Relaxed surfaces of Nb5Re2Os (I4/mmm)

Miller indices refer to the conventional cell with roughly a = 6.4 Å, c = 6.4 Å. A slab's termination, or an adsorbate's site, needn't be the most stable one. Unless it was free, the lattice is the bulk crystal's, which may come from another functional.

A (101) slab (15 Nb, 3 Os and 6 Re atoms), relaxed in r2SCAN with the first 8 atoms held:
24
Lattice="5.5561 0 0 1.8549 5.2373 0 0 0 26.1235" pbc="T T F"
Nb 3.701 2.616 11.927
Nb 6.479 2.616 11.927
Nb 4.629 5.234 11.927
Re 7.407 5.234 11.927
Os 1.846 1.305 14.196
Nb 4.624 1.305 14.196
Nb 2.774 3.923 14.196
Re 5.552 3.923 14.196
Nb 2.77 0.009 7.428
Nb 0.934 2.608 7.428
Nb 7.409 5.236 7.354
Re 3.703 2.617 7.566
Re 1.831 1.294 9.632
Os 5.575 3.94 9.636
Nb 4.627 1.304 9.661
Nb 2.774 3.926 9.661
Re 3.694 2.611 16.473
Nb 6.476 2.612 16.481
Nb 4.625 5.232 16.481
Nb 7.408 5.235 16.459
Re 1.852 1.309 18.584
Os 5.544 3.918 18.55
Nb 4.615 1.317 18.737
Nb 2.782 3.911 18.737

A (110) slab (15 Nb, 3 Os and 6 Re atoms), relaxed in r2SCAN with the first 8 atoms held:
24
Lattice="5.5561 0 0 -1.8463 5.2403 0 0 0 26.1169" pbc="T T F"
Nb 0.927 1.31 11.925
Re 3.705 1.31 11.925
Re 0.004 3.93 11.925
Nb 2.782 3.93 11.925
Nb 0 0 14.192
Nb 2.778 0 14.192
Nb -0.923 2.62 14.192
Os 1.855 2.62 14.192
Nb 0.924 1.306 7.37
Nb 2.786 3.935 7.37
Re 3.718 1.301 7.554
Re -0.008 3.939 7.554
Nb 2.778 0 9.645
Nb -0.923 2.62 9.645
Os 0 0 9.652
Nb 1.855 2.62 9.651
Nb 0.928 1.311 16.467
Re 3.685 1.324 16.479
Re 0.024 3.916 16.479
Nb 2.781 3.929 16.467
Os 0 0 18.527
Nb 2.778 0 18.685
Nb -0.923 2.62 18.685
Nb 1.855 2.62 18.754

A (112) slab (20 Nb, 4 Os and 8 Re atoms), relaxed in r2SCAN with the first 16 atoms held:
32
Lattice="5.5561 0 0 0 9.0695 0 0 0 23.9506" pbc="T T F"
Nb 0.923 0 10.01
Os 3.701 0 10.01
Nb 0.923 4.535 10.01
Nb 3.701 4.535 10.01
Nb 2.774 2.267 11.32
Re 5.552 2.267 11.32
Nb 2.774 6.802 11.32
Re 5.552 6.802 11.32
Nb 1.846 0 12.63
Nb 4.624 0 12.63
Os 1.846 4.535 12.63
Nb 4.624 4.535 12.63
Nb 0.919 2.267 13.94
Re 3.697 2.267 13.94
Nb 0.919 6.802 13.94
Re 3.697 6.802 13.94
Nb 0.062 0 7.478
Nb 2.775 4.535 7.481
Nb 2.894 0 7.58
Os 0.045 4.535 7.662
Re 1.912 2.263 8.718
Nb 4.664 2.302 8.679
Re 1.912 6.806 8.718
Nb 4.664 6.768 8.679
Os 5.426 0 15.195
Nb 2.654 0 15.286
Nb 2.778 4.535 15.299
Nb 5.52 4.535 15.344
Re 1.784 2.252 16.299
Re 1.784 6.818 16.299
Nb 4.488 2.15 16.424
Nb 4.488 6.92 16.424

A (211) slab (20 Nb, 4 Os and 8 Re atoms), relaxed in r2SCAN with the first 16 atoms held:
32
Lattice="5.5561 0 0 0.0086 9.0748 0 0 0 23.9453" pbc="T T F"
Nb 2.778 2.266 10.009
Os 5.556 2.266 10.009
Nb 2.782 6.803 10.009
Re 5.56 6.803 10.009
Nb 0.927 4.534 11.318
Re 3.705 4.534 11.318
Nb 0.932 9.071 11.318
Nb 3.71 9.071 11.318
Re 1.851 2.264 12.627
Nb 4.629 2.264 12.627
Os 1.855 6.802 12.627
Nb 4.633 6.802 12.627
Nb 2.778 4.532 13.937
Nb 5.556 4.532 13.937
Nb 2.782 9.07 13.937
Re 5.56 9.07 13.937
Nb 0.806 2.164 7.512
Nb 0.836 6.912 7.506
Re 3.663 2.246 7.664
Os 3.653 6.82 7.681
Nb 1.817 4.529 8.611
Re 1.743 0.003 8.736
Nb 4.628 4.544 8.656
Nb 4.549 9.064 8.656
Os 3.78 2.262 15.212
Re 3.765 6.809 15.231
Nb 0.982 2.288 15.255
Nb 0.947 6.777 15.273
Re 1.932 4.535 16.317
Nb 4.738 0.007 16.365
Nb 4.655 4.514 16.439
Nb 1.948 9.069 16.47

A (213) slab (30 Nb, 6 Os and 12 Re atoms), relaxed in r2SCAN with the first 16 atoms held:
48
Lattice="5.5561 0 0 -1.8549 13.8543 0 0 0 24.2139" pbc="T T F"
Re -0.004 2.97 10.821
Nb 2.774 2.97 10.821
Nb -0.932 9.897 10.821
Nb 1.846 9.897 10.821
Os 1.846 5.444 11.678
Nb 4.624 5.444 11.678
Nb 0.919 12.371 11.678
Re 3.697 12.371 11.678
Nb 1.846 0.991 12.536
Nb 4.624 0.991 12.536
Nb 0.919 7.918 12.536
Re 3.697 7.918 12.536
Nb 0.919 3.465 13.393
Re 3.697 3.465 13.393
Os -0.009 10.392 13.393
Nb 2.769 10.392 13.393
Nb 5.53 0.051 7.491
Nb -0.803 7.076 7.513
Nb 2.842 0.018 7.601
Re 1.859 7.063 7.67
Nb 0.965 9.478 8.23
Nb 4.689 2.473 8.266
Re 1.879 2.416 8.425
Os 3.778 9.378 8.448
Nb 0.913 4.933 9.035
Nb 3.709 4.922 9
Nb 2.798 11.835 9.064
Re 0.026 11.903 9.138
Nb 0.907 0.489 9.983
Os 3.731 0.479 9.971
Re -0.004 7.404 9.967
Nb 2.767 7.423 9.965
Nb 0.009 5.945 14.223
Nb 2.777 5.939 14.237
Nb -0.925 12.859 14.251
Re 1.867 12.85 14.254
Os -0.077 1.471 15.069
Nb -0.95 8.409 15.143
Re 1.804 8.402 15.093
Nb 2.707 1.522 15.17
Re 1.744 4.007 15.811
Nb 4.587 3.903 15.937
Nb 0.893 10.879 15.912
Nb 3.619 10.861 15.999
Os 3.719 6.341 16.515
Re -0.002 13.288 16.543
Nb 0.912 6.417 16.707
Nb 2.679 13.408 16.66

A (312) slab (30 Nb, 6 Os and 12 Re atoms), relaxed in r2SCAN with the first 16 atoms held:
48
Lattice="5.5561 0 0 1.8634 13.86 0 0 0 24.21" pbc="T T F"
Nb 0.927 5.442 10.819
Re 3.705 5.442 10.819
Re 1.859 12.372 10.819
Nb 4.637 12.372 10.819
Nb 0.923 0.986 11.676
Nb 3.701 0.986 11.676
Os 1.855 7.916 11.676
Nb 4.633 7.916 11.676
Re 1.851 3.46 12.534
Nb 4.629 3.46 12.534
Nb 2.782 10.39 12.534
Re 5.56 10.39 12.534
Nb 2.778 5.935 13.391
Nb 5.556 5.935 13.391
Os 3.71 12.865 13.391
Nb 6.488 12.865 13.391
Nb 0.862 2.435 7.544
Nb 4.593 9.41 7.509
Re 3.717 2.558 7.687
Re 1.837 9.47 7.666
Nb 1.777 4.969 8.204
Nb 4.598 4.984 8.307
Nb 2.739 11.916 8.271
Os 5.474 11.821 8.445
Nb 4.576 0.445 9.017
Re 1.796 0.515 9.127
Nb 2.776 7.416 9.067
Re 5.518 7.424 9.114
Nb 2.788 2.972 9.969
Os 5.59 2.982 9.958
Nb 3.705 9.881 9.983
Nb 6.492 9.892 9.972
Nb 2.778 1.485 14.229
Re 5.587 1.491 14.245
Re 3.685 8.417 14.241
Nb 6.483 8.412 14.242
Os 3.755 3.945 15.067
Nb 0.976 3.985 15.126
Nb 1.868 10.908 15.205
Nb 4.634 10.896 15.177
Re 1.951 6.443 15.806
Re 5.603 13.429 15.79
Nb 2.819 13.381 15.939
Nb 4.663 6.336 15.967
Os 5.543 8.765 16.503
Nb 4.712 1.984 16.617
Nb 1.87 1.938 16.71
Nb 2.862 8.744 16.703
